Relaxed structures: Pca21 PtGeSe(100) on Pm-3m BaSnO3(100)

1 cell of PtGeSe(100) on 2 of BaSnO3(100), with [010] along [011]; the film is strained by −3.0% and −4.3% in the plane and +2.5% along its normal. The learned potential PET-MAD placed the film on the substrate, for up to three pairs of terminations. DFT then relaxed up to 6 Å on each side of the interface, with the rest of the substrate held and the rest of the film rigid, and the same atoms of each slab alone.

The interface (10 Ba, 16 Ge, 30 O, 16 Pt, 16 Se and 10 Sn atoms), relaxed in r2SCAN+rVV10:
98
Lattice="4.1233 4.1233 0 -4.1233 4.1233 0 0 0 57.6" pbc="T T F"
O 2.059 2.06 6.858
O 2.059 6.183 6.858
Ba -4.122 4.122 6.983
Ba 0.001 4.122 6.983
O 0 2.06 8.919
O -2.061 4.122 8.919
O 2.062 4.122 8.919
Sn -2.063 6.183 8.897
O 0 6.183 8.919
Sn 2.061 6.183 8.897
O -2.063 2.062 10.968
O 2.061 2.062 10.968
Ba -0.003 4.12 10.997
Ba 4.121 4.12 10.997
Sn -2.062 2.062 13.031
O 0 2.062 13.031
Sn 2.062 2.062 13.031
O -2.062 4.123 13.031
O 2.062 4.123 13.031
O 0 6.185 13.031
Ba 0 0 15.093
O -2.062 2.062 15.093
O 2.062 2.062 15.093
Ba 0 4.123 15.093
Sn -2.062 2.062 17.155
O 0 2.062 17.155
Sn 2.062 2.062 17.155
O -2.062 4.123 17.155
O 2.062 4.123 17.155
O 0 6.185 17.155
Ba 0 0 19.216
O -2.062 2.062 19.216
O 2.062 2.062 19.216
Ba 0 4.123 19.216
O 2.04 4.126 21.19
O -0.001 6.192 21.242
O -0.008 2.043 21.275
Sn 2.06 2.073 21.26
Sn 2.052 6.17 21.288
O -2.056 4.119 21.35
O 2.097 2.253 23.297
Ba -0.02 4.106 23.299
Ba 4.102 4.128 23.318
O 2.029 6.011 23.388
O 0.043 2.081 25.147
O -2.148 4.132 25.106
O -0.021 6.002 25.257
Sn -2.05 6.106 25.301
Sn -2.116 2.155 25.463
O 2.469 4.034 25.78
Se -0.092 3.492 27.515
Ge 2.794 4.261 27.594
Pt -2.099 2.256 28.192
Pt 1.921 2.261 28.475
Se -3.308 4.278 28.826
Ge -0.04 5.321 29.028
Se -1.146 2.298 30.61
Ge 2.1 3.312 30.675
Pt 0.04 4.366 31.319
Pt 0.01 0.188 31.402
Se -2.038 5.471 32.111
Ge 1.109 6.379 32.122
Se 0.035 3.411 33.696
Ge 3.172 4.297 33.677
Pt -2.05 2.22 34.388
Pt 2.123 2.285 34.509
Se -3.183 4.321 35.202
Ge 0.045 5.313 35.218
Se -1.119 2.259 36.788
Ge 2.105 3.253 36.771
Pt 0.06 4.346 37.481
Pt 0.012 0.157 37.603
Se -2.027 5.476 38.294
Ge 1.111 6.357 38.312
Se 0.035 3.411 39.883
Ge 3.172 4.297 39.864
Pt -2.05 2.22 40.576
Pt 2.123 2.285 40.696
Se -3.183 4.321 41.389
Ge 0.045 5.313 41.406
Se -1.119 2.259 42.976
Ge 2.105 3.253 42.959
Pt 0.06 4.346 43.668
Pt 0.012 0.157 43.791
Se -2.027 5.476 44.481
Ge 1.111 6.357 44.5
Se 0.042 3.404 46.066
Ge 3.159 4.3 46.051
Pt -2.037 2.24 46.756
Pt 2.122 2.276 46.885
Se -3.188 4.329 47.545
Ge 0.054 5.319 47.556
Se -1.126 2.274 49.223
Ge 2.099 3.229 49.228
Pt 0.053 0.214 49.846
Pt -0.003 4.361 49.787
Ge 0.92 6.388 50.489
Se -2.068 5.503 50.823

The strained slab of Pca21 PtGeSe(100) alone (16 Ge, 16 Pt and 16 Se atoms), relaxed in r2SCAN+rVV10:
48
Lattice="4.1233 4.1233 0 -4.1233 4.1233 0 0 0 38.4" pbc="T T F"
Se -0.167 3.483 7.457
Ge 2.823 4.377 7.797
Pt -2.174 2.322 8.409
Pt 1.901 2.334 8.528
Se -3.362 4.377 9.059
Ge -0.096 5.327 9.081
Se -1.225 2.298 10.716
Ge 2.011 3.297 10.75
Pt -0.05 4.367 11.394
Pt -0.079 0.185 11.537
Se -2.128 5.48 12.225
Ge 1.011 6.374 12.239
Se -0.064 3.421 13.806
Ge 3.074 4.307 13.788
Pt -2.149 2.229 14.499
Pt 2.025 2.294 14.62
Se -3.281 4.331 15.313
Ge -0.054 5.322 15.329
Se -1.217 2.269 16.899
Ge 2.007 3.263 16.883
Pt -0.038 4.355 17.592
Pt -0.086 0.166 17.715
Se -2.125 5.485 18.405
Ge 1.013 6.366 18.424
Se -0.064 3.421 19.994
Ge 3.074 4.307 19.975
Pt -2.149 2.229 20.687
Pt 2.025 2.294 20.807
Se -3.281 4.331 21.5
Ge -0.054 5.322 21.517
Se -1.217 2.269 23.087
Ge 2.007 3.263 23.07
Pt -0.038 4.355 23.779
Pt -0.086 0.166 23.902
Se -2.125 5.485 24.593
Ge 1.013 6.366 24.611
Se -0.056 3.413 26.177
Ge 3.061 4.31 26.162
Pt -2.136 2.249 26.867
Pt 2.024 2.285 26.996
Se -3.286 4.338 27.656
Ge -0.044 5.328 27.667
Se -1.225 2.283 29.334
Ge 2.001 3.238 29.339
Pt -0.102 4.37 29.898
Pt -0.045 0.223 29.957
Ge 0.821 6.397 30.6
Se -2.166 5.513 30.934

The interface (10 Ba, 16 Ge, 30 O, 16 Pt, 16 Se and 10 Sn atoms), relaxed in r2SCAN+rVV10:
98
Lattice="4.1233 4.1233 0 -4.1233 4.1233 0 0 0 57.6" pbc="T T F"
O -0.001 2.059 6.623
Sn 2.06 2.06 6.642
O -2.059 4.122 6.623
O 2.064 4.122 6.623
O -0.001 6.182 6.623
Sn 2.06 6.184 6.642
Ba -0.002 4.12 8.615
Ba -0.002 8.243 8.615
O -2.062 6.184 8.668
O 2.062 6.184 8.668
O 0.001 2.061 10.724
O -2.059 4.122 10.725
O 2.064 4.122 10.725
Sn -2.061 6.183 10.73
O 0.001 6.184 10.724
Sn 2.062 6.183 10.73
Ba 0 0 12.785
O -2.062 2.062 12.785
O 2.062 2.062 12.785
Ba 0 4.123 12.785
Sn -2.062 2.062 14.846
O 0 2.062 14.846
Sn 2.062 2.062 14.846
O -2.062 4.123 14.846
O 2.062 4.123 14.846
O 0 6.185 14.846
Ba 0 0 16.908
O -2.062 2.062 16.908
O 2.062 2.062 16.908
Ba 0 4.123 16.908
Sn -2.062 2.062 18.97
O 0 2.062 18.97
Sn 2.062 2.062 18.97
O -2.062 4.123 18.97
O 2.062 4.123 18.97
O 0 6.185 18.97
O 2.009 2.081 21.005
Ba -0.007 4.119 21.026
Ba -0.004 8.24 21.01
O -2.029 2.037 21.084
Sn -2.07 6.172 23.027
O -0.057 6.168 23.043
O -2.071 4.158 23.097
Sn 2.051 6.168 23.142
O 0.038 2.035 23.228
O 2.059 4.064 23.189
O 1.894 6.253 25.086
Ba 0.048 8.144 25.117
Ba -0.012 4.102 25.283
O -1.854 6.123 25.785
Se -0.917 1.431 27.648
Ge 2.01 2.274 27.61
Pt 1.15 4.354 28.311
Pt -2.967 4.39 28.602
Se 0.011 6.408 28.964
Ge -0.838 3.321 29.184
Se 2.227 4.407 30.773
Ge -2.793 5.433 30.807
Pt -0.728 2.357 31.468
Pt -0.759 6.428 31.563
Se -2.808 3.47 32.258
Ge 0.354 4.375 32.267
Se -0.73 1.416 33.845
Ge -1.716 6.425 33.826
Pt 1.308 4.347 34.537
Pt -2.765 4.413 34.658
Ge -0.72 3.317 35.367
Se 0.176 6.449 35.351
Se 2.24 4.387 36.937
Ge -2.783 5.381 36.92
Pt -0.704 2.35 37.63
Pt -0.752 6.408 37.753
Se -2.791 3.48 38.443
Ge 0.346 4.361 38.462
Se -0.73 1.416 40.032
Ge -1.716 6.425 40.013
Pt 1.308 4.347 40.725
Pt -2.765 4.413 40.845
Se 0.176 6.449 41.538
Ge -0.72 3.317 41.555
Se 2.24 4.387 43.125
Ge -2.783 5.381 43.108
Pt -0.704 2.35 43.817
Pt -0.752 6.408 43.94
Se -2.791 3.48 44.631
Ge 0.346 4.361 44.649
Se -0.722 1.408 46.216
Ge -1.729 6.428 46.2
Pt 1.321 4.368 46.906
Pt -2.766 4.404 47.034
Ge -0.711 3.323 47.705
Se 0.171 6.456 47.695
Se 2.232 4.402 49.372
Ge -2.789 5.356 49.377
Pt -0.768 2.365 49.936
Pt -0.712 6.465 49.995
Ge 0.155 4.392 50.638
Se -2.832 3.508 50.972
